Relaxed point defects in TiSnO4 (Cmmm)

Each is one defect in a periodic cell, named by the atoms that it adds and removes. Nearby atoms may have rearranged, and its site needn't be the most stable one. Unless it was free, the lattice is the bulk crystal's, which may come from another functional.

Cu in place of one Ti atom (CuO128Sn32Ti31, charge -1, atomic moments summing to 1.9 μB), relaxed in r2SCAN:
192
Lattice="0 13.2868 0 0 6.6434 -12.2853 -13.2375 6.6434 0" pbc="T T T"
Sn -6.619 9.965 -10.75
Sn 0 9.957 -10.751
O -3.313 11.213 -10.751
O -6.622 12.041 -10.751
O 0 12.04 -10.75
Sn -9.963 13.283 -10.756
Sn -3.314 13.288 -10.751
O -6.622 14.531 -10.751
O 0 14.533 -10.75
O -3.312 15.363 -10.751
Sn -6.619 16.608 -10.75
Sn 0 16.615 -10.751
O -9.925 17.853 -10.751
O -6.615 18.685 -10.751
Sn -9.924 19.928 -10.751
Sn -3.274 19.932 -10.756
O -6.615 21.175 -10.751
O -9.924 22.003 -10.75
O 0 7.905 -10.69
O -3.313 8.727 -10.746
O -9.924 11.202 -10.746
O -9.925 15.367 -10.746
O -3.313 17.849 -10.746
O 0 18.668 -10.691
Ti 0 6.642 -9.271
O -1.97 6.644 -9.196
O -7.962 9.961 -9.214
O -5.275 9.969 -9.214
Ti -3.307 9.966 -9.215
O -1.349 9.975 -9.211
O -11.268 13.285 -9.196
O -8.587 13.285 -9.225
Ti -6.629 13.286 -9.217
O -4.66 13.287 -9.213
O -1.966 13.287 -9.217
Ti 0 13.286 -9.201
O -11.888 16.618 -9.211
Ti -9.931 16.607 -9.215
O -7.962 16.611 -9.215
O -5.275 16.605 -9.215
Ti -3.306 16.609 -9.215
O -1.349 16.599 -9.211
O -11.271 19.929 -9.217
O -8.578 19.929 -9.213
Ti -6.608 19.931 -9.217
O -4.65 19.931 -9.225
O -11.888 23.242 -9.211
Ti -9.93 23.25 -9.215
O 0 5.392 -7.664
Sn -3.31 6.644 -7.677
O -6.615 7.888 -7.679
O 0.001 7.894 -7.663
O -3.317 8.722 -7.678
Sn -6.619 9.965 -7.678
Sn 0 9.963 -7.676
O -9.92 11.207 -7.678
O -3.315 11.212 -7.676
O -6.622 12.042 -7.679
O 0 12.041 -7.68
Sn -9.927 13.286 -7.677
Sn -3.309 13.287 -7.679
O -6.624 14.531 -7.679
O 0.001 14.532 -7.68
O -9.92 15.364 -7.678
O -3.315 15.363 -7.677
Sn -6.619 16.608 -7.679
Sn 0 16.61 -7.676
O -9.922 17.853 -7.677
O -3.318 17.852 -7.678
O -6.614 18.686 -7.679
Sn -9.929 19.929 -7.679
O -9.922 22.004 -7.676
Ti 0 6.644 -6.177
Ti -6.619 6.643 -6.143
O -4.659 6.644 -6.142
O -1.969 6.644 -6.139
O -11.887 9.965 -6.143
Ti -9.929 9.964 -6.142
O -7.962 9.965 -6.142
O -5.275 9.964 -6.142
Ti -3.308 9.965 -6.142
O -1.35 9.965 -6.142
O -11.268 13.285 -6.139
O -8.579 13.285 -6.142
Ti -6.619 13.286 -6.143
O -4.659 13.287 -6.143
O -1.969 13.288 -6.147
Ti 0 13.286 -6.108
O -11.887 16.608 -6.143
Ti -9.929 16.608 -6.143
O -7.962 16.608 -6.143
O -5.275 16.608 -6.143
Ti -3.308 16.608 -6.143
O -1.35 16.608 -6.143
O -11.268 19.929 -6.147
O -8.579 19.929 -6.143
Sn 0 3.32 -4.609
O -3.315 4.568 -4.609
O -0.001 5.398 -4.605
Sn -3.309 6.644 -4.606
O -6.624 7.887 -4.606
O 0 7.889 -4.605
O -9.92 8.721 -4.607
O -3.315 8.719 -4.608
Sn -6.619 9.965 -4.607
Sn 0 9.967 -4.609
O -9.922 11.21 -4.608
O -3.317 11.209 -4.607
O -6.614 12.042 -4.606
O -0.001 12.036 -4.622
Sn -9.929 13.285 -4.606
Sn -3.31 13.287 -4.609
O -6.615 14.531 -4.606
O 0.001 14.537 -4.621
O -9.922 15.361 -4.609
O -3.317 15.366 -4.607
Sn -6.619 16.608 -4.607
O -9.92 17.85 -4.607
O -6.622 18.685 -4.606
Sn -9.927 19.929 -4.609
Ti -3.307 3.323 -3.071
O -1.349 3.331 -3.074
O -8.587 6.642 -3.061
Ti -6.629 6.642 -3.069
O -4.66 6.644 -3.072
O -1.966 6.644 -3.068
Ti 0 6.643 -3.084
O -11.888 9.974 -3.075
Ti -9.931 9.964 -3.07
O -7.962 9.968 -3.071
O -5.275 9.962 -3.071
Ti -3.306 9.966 -3.07
O -1.349 9.955 -3.074
O -11.271 13.286 -3.068
O -8.578 13.286 -3.072
Ti -6.608 13.287 -3.069
O -4.65 13.288 -3.06
O -1.97 13.288 -3.089
O -11.888 16.598 -3.074
Ti -9.93 16.607 -3.071
O -7.962 16.604 -3.071
O -5.275 16.612 -3.071
O -11.268 19.929 -3.09
Ti 0 13.287 -3.014
O 0 1.262 -1.594
O 0 12.024 -1.595
Sn 0 3.315 -1.534
O -3.313 4.569 -1.535
O -6.622 5.398 -1.534
O 0 5.397 -1.535
Sn -9.963 6.64 -1.529
Sn -3.314 6.644 -1.534
O -6.622 7.888 -1.535
O 0 7.89 -1.535
O -9.924 8.724 -1.539
O -3.312 8.719 -1.535
Sn -6.619 9.965 -1.535
Sn 0.001 9.972 -1.534
O -9.925 11.21 -1.535
O -3.313 11.206 -1.539
O -6.615 12.042 -1.535
Sn -9.924 13.285 -1.534
Sn -3.274 13.289 -1.529
O -6.615 14.532 -1.535
O -9.924 15.36 -1.535
O -3.313 15.371 -1.539
Sn -6.619 16.608 -1.535
O -9.924 17.846 -1.54
Cu 0 0 0
O -5.273 3.322 0
Ti -3.305 3.319 0
O -1.349 3.324 0
O -11.283 6.641 0
O -8.593 6.642 0
Ti -6.634 6.642 0
O -4.663 6.644 0
O -1.966 6.644 0
Ti 0 6.643 0
O -11.889 9.966 0
Ti -9.932 9.959 0
O -7.964 9.964 0
O -5.273 9.966 0
Ti -3.305 9.97 0
O -1.348 9.964 0
O -11.271 13.286 0
O -8.575 13.286 0
Ti -6.604 13.287 0
O -4.644 13.288 0
O -1.954 13.288 0
O -11.889 16.606 0
Ti -9.932 16.61 0
O -7.964 16.608 0

Cu in place of one Ti atom (CuO128Sn32Ti31, charge -2, atomic moments summing to 1 μB), loosely relaxed in r2SCAN:
192
Lattice="0 13.2868 0 0 6.6434 -12.2853 -13.2375 6.6434 0" pbc="T T T"
O -5.275 9.962 -12.283
Ti -3.3 9.96 -12.282
O -1.349 9.964 -12.271
O -11.89 16.607 -12.271
Ti -9.938 16.601 -12.281
O -7.963 16.603 -12.284
O -3.322 11.218 -10.754
O -0.001 12.066 -10.75
Sn -9.962 13.288 -10.758
Sn -3.313 13.293 -10.751
O 0 14.553 -10.756
O -3.314 15.365 -10.753
Sn 0 16.647 -10.759
O -9.916 17.86 -10.754
Sn -9.923 19.935 -10.751
Sn -3.275 19.934 -10.758
O -9.924 22.006 -10.752
O -3.315 8.734 -10.737
Sn -6.621 9.966 -10.749
Sn -0.001 10.015 -10.728
O -9.918 11.2 -10.749
O -6.617 12.042 -10.748
O -6.615 14.533 -10.75
O -9.924 15.376 -10.735
Sn -6.618 16.61 -10.749
O -3.319 17.845 -10.749
O -6.621 18.686 -10.749
O 0 18.685 -10.688
O -6.622 21.177 -10.749
O 0 8.022 -10.495
Ti 0.001 6.682 -9.301
O -1.982 6.633 -9.19
Ti -9.936 9.969 -9.216
O -7.964 9.962 -9.215
O -5.28 9.973 -9.213
Ti -3.306 9.977 -9.212
O -1.367 10.045 -9.189
O -11.255 13.275 -9.19
O -8.581 13.287 -9.227
Ti -6.63 13.288 -9.217
O -4.662 13.29 -9.214
O -1.97 13.295 -9.216
Ti 0.001 13.323 -9.179
Ti -9.934 16.62 -9.211
O -7.958 16.616 -9.213
O -5.274 16.607 -9.215
Ti -3.302 16.613 -9.217
O -1.352 16.605 -9.213
O -11.871 16.69 -9.189
O -11.266 19.936 -9.216
O -8.575 19.934 -9.214
Ti -6.606 19.933 -9.217
O -4.656 19.931 -9.227
O -11.884 23.249 -9.213
Sn -3.316 6.645 -7.678
O -6.616 7.89 -7.678
O -3.322 8.726 -7.681
Sn -6.622 9.967 -7.679
Sn 0 9.983 -7.672
O -9.913 11.207 -7.676
O -3.339 11.217 -7.665
O -6.622 12.043 -7.679
O 0 12.058 -7.689
Sn -9.921 13.288 -7.678
Sn -3.312 13.291 -7.68
O -6.622 14.533 -7.678
O 0.001 14.552 -7.69
O -9.916 15.369 -7.68
O -3.319 15.365 -7.677
Sn -6.616 16.611 -7.679
Sn 0.001 16.625 -7.679
O -9.899 17.86 -7.665
O -3.325 17.851 -7.676
O -6.615 18.687 -7.679
Sn -9.924 19.933 -7.68
O -9.919 22.007 -7.677
O 0.001 5.391 -7.629
O 0.001 7.917 -7.622
Ti 0 6.647 -6.205
Ti -6.619 6.643 -6.142
O -4.663 6.64 -6.142
O -1.977 6.642 -6.136
O -11.884 9.966 -6.142
Ti -9.933 9.965 -6.142
O -7.963 9.965 -6.142
O -5.283 9.965 -6.142
Ti -3.314 9.965 -6.143
O -1.359 9.965 -6.143
O -11.26 13.284 -6.137
O -8.574 13.283 -6.142
Ti -6.619 13.287 -6.142
O -4.663 13.291 -6.143
O -1.978 13.29 -6.148
Ti 0 13.283 -6.08
O -11.879 16.609 -6.142
Ti -9.925 16.608 -6.142
O -7.955 16.608 -6.142
O -5.275 16.608 -6.142
Ti -3.305 16.608 -6.143
O -1.354 16.608 -6.143
O -11.26 19.932 -6.148
O -8.574 19.934 -6.142
O -0.001 12.013 -4.663
O -0.001 14.54 -4.656
Sn -0.001 3.305 -4.605
O -3.319 4.567 -4.608
O -0.001 5.378 -4.595
Sn -3.313 6.641 -4.605
O -6.623 7.886 -4.606
O 0 7.872 -4.596
O -9.913 8.723 -4.609
O -3.339 8.713 -4.62
Sn -0.001 9.947 -4.612
Sn -6.622 9.963 -4.605
O -9.919 11.209 -4.608
O -3.322 11.205 -4.604
O -6.615 12.041 -4.607
Sn -9.925 13.283 -4.605
Sn -3.317 13.286 -4.607
O -6.615 14.53 -4.606
O -9.899 15.356 -4.619
O -3.325 15.367 -4.609
Sn -6.616 16.607 -4.606
O -9.916 17.848 -4.603
O -6.622 18.684 -4.607
Sn -9.921 19.929 -4.607
Ti -3.302 3.317 -3.069
O -1.354 3.325 -3.072
O -8.582 6.642 -3.058
Ti -6.631 6.641 -3.068
O -4.662 6.64 -3.071
O -1.971 6.637 -3.068
Ti -0.001 6.608 -3.105
O -1.367 9.884 -3.095
O -11.886 9.969 -3.072
Ti -9.937 9.96 -3.068
O -7.964 9.967 -3.07
O -5.28 9.958 -3.071
Ti -3.305 9.953 -3.074
O -11.267 13.279 -3.068
O -8.576 13.283 -3.07
Ti -6.607 13.286 -3.068
O -4.656 13.286 -3.057
O -1.983 13.299 -3.095
O -11.872 16.529 -3.096
Ti -9.932 16.597 -3.073
O -7.958 16.601 -3.071
O -5.274 16.611 -3.07
O -11.256 19.941 -3.095
Ti -0.001 13.248 -2.984
O 0 11.909 -1.789
O -0.001 1.246 -1.597
Sn 0 9.915 -1.556
Sn 0 3.283 -1.526
O -3.314 4.567 -1.533
O -6.616 5.396 -1.536
O -0.001 5.377 -1.528
Sn -9.963 6.64 -1.527
Sn -3.315 6.639 -1.534
O -6.617 7.887 -1.536
O 0.001 7.865 -1.535
O -9.919 8.729 -1.536
O -3.322 8.713 -1.531
Sn -6.621 9.964 -1.535
O -9.924 11.209 -1.532
O -3.314 11.198 -1.55
O -6.622 12.04 -1.535
Sn -9.924 13.281 -1.534
Sn -3.275 13.286 -1.527
O -6.62 14.532 -1.536
O -9.916 15.355 -1.531
O -3.32 15.373 -1.536
Sn -6.617 16.607 -1.535
O -9.923 17.84 -1.548
Cu 0 0 0
O -11.266 6.643 0
O -8.575 6.643 0
Ti -6.635 6.642 0
O -4.661 6.643 0
O -1.969 6.644 0
Ti 0 6.643 0
O -5.275 9.97 -0.001
Ti -3.301 9.973 -0.004
O -1.348 9.967 -0.014
O -11.269 13.286 0.001
O -8.577 13.287 0
Ti -6.602 13.288 0
O -4.662 13.287 0
O -1.972 13.288 0
O -11.889 16.61 -0.014
Ti -9.938 16.613 -0.003
O -7.963 16.612 -0.001
